Relaxed structures: AlSb/AlAs0.25Sb0.75 on AlSb(001)

Each layer is strained to the substrate's lattice, and an alloy is one quasirandom cell.

A superlattice of the two layers (Al48As6Sb42), relaxed in r2SCAN:
96
Lattice="8.7186 0 0 0 8.7186 0 0 0 36.2249" pbc="T T T"
Al 0.005 0.097 0.716
Al 0.031 4.259 0.672
Al 4.33 4.367 0.764
Al 4.359 8.713 0.815
Sb 6.564 4.348 2.235
Sb 2.155 0.011 2.303
Sb 6.568 0.013 2.294
Sb 2.155 4.346 2.292
Al 2.178 2.181 3.845
Al 6.542 2.194 3.823
Al 2.151 6.536 3.819
Al 6.569 6.526 3.797
Sb 4.365 6.534 5.326
Sb 4.365 2.184 5.368
Sb 8.714 2.184 5.376
Sb 8.714 6.534 5.381
Al 8.716 0.001 6.911
Al -0.001 4.358 6.917
Al 4.36 4.369 6.896
Al 4.362 8.709 6.891
Sb 2.185 4.361 8.445
Sb 6.534 4.361 8.445
Sb 2.184 8.717 8.445
Sb 6.534 8.716 8.445
Al 2.182 2.182 9.989
Al 6.537 2.18 9.983
Al 2.18 6.536 9.99
Al 6.538 6.538 9.984
Sb 4.364 2.185 11.528
Sb 8.714 2.185 11.53
Sb 4.364 6.534 11.525
Sb 8.714 6.534 11.527
Al 4.373 4.361 13.077
Al 8.704 4.363 13.083
Al 4.361 8.718 13.054
Al 8.716 8.715 13.062
Sb 2.184 4.364 14.596
Sb 2.184 8.714 14.588
Sb 6.533 8.715 14.599
Sb 6.534 4.364 14.657
Al 2.18 2.178 16.119
Al 2.194 6.541 16.135
Al 6.535 2.151 16.168
Al 6.524 6.571 16.183
Sb 0.022 2.153 17.675
Sb 4.333 2.153 17.686
Sb 0.023 6.568 17.672
Sb 4.335 6.565 17.733
Al 4.35 4.337 19.208
Al 0.008 4.365 19.157
Al 4.241 0.024 19.303
Al 0.11 8.716 19.258
As 2.152 0.02 20.723
Sb 6.558 0.014 20.697
Sb 6.563 4.342 20.705
Sb 2.155 4.351 20.718
Al 2.166 6.648 22.123
Al 2.076 2.084 22.177
Al 6.546 6.544 22.202
Al 6.656 2.17 22.254
As 0.023 2.159 23.644
Sb 4.348 2.163 23.625
Sb 0.017 6.552 23.706
Sb 4.337 6.555 23.691
Al 0.001 0.132 25.115
Al 0.016 4.221 25.094
Al 4.36 0.035 25.2
Al 4.345 4.324 25.174
Sb 2.16 0.061 26.684
Sb 6.56 0.06 26.686
Sb 2.161 4.294 26.682
Sb 6.558 4.298 26.684
Al 2.163 6.537 28.108
Al 6.555 6.552 28.135
Al 2.179 2.177 28.305
Al 6.538 2.162 28.323
As 0.017 2.159 29.632
As 4.339 2.159 29.636
Sb 0.017 6.554 29.653
Sb 4.342 6.553 29.65
Al 0.008 4.238 31.006
Al 4.35 4.224 31.033
Al 0.097 0.118 31.085
Al 4.255 0.132 31.108
As 2.158 0.077 32.522
Sb 6.552 0.064 32.527
Sb 2.163 4.314 32.548
Sb 6.555 4.294 32.54
Al 2.17 6.667 33.877
Al 2.082 2.083 34.044
Al 6.543 6.547 33.968
Al 6.652 2.169 34.145
As 0.032 2.155 35.512
Sb 4.34 2.157 35.512
Sb 0.024 6.561 35.465
Sb 4.332 6.565 35.458
